Relaxed structures from a DFT study of Pd2Zn (Pnma)

They can include metastable forms and reference structures, such as a clean host or a free molecule. Learned potentials proposed many of the starting structures, and made any amorphous part.

A crystal (Pd2Zn), relaxed in rev-vdW-DF2:
{"group": "Pnma", "cell": {"a": 5.37, "b": 4.164, "c": 7.789}, "sites": [["Pd", "4c", 0.0418, 0.75, 0.2245], ["Pd", "4c", 0.1712, 0.75, 0.5694], ["Zn", "4c", 0.184, 0.75, 0.9007]]}
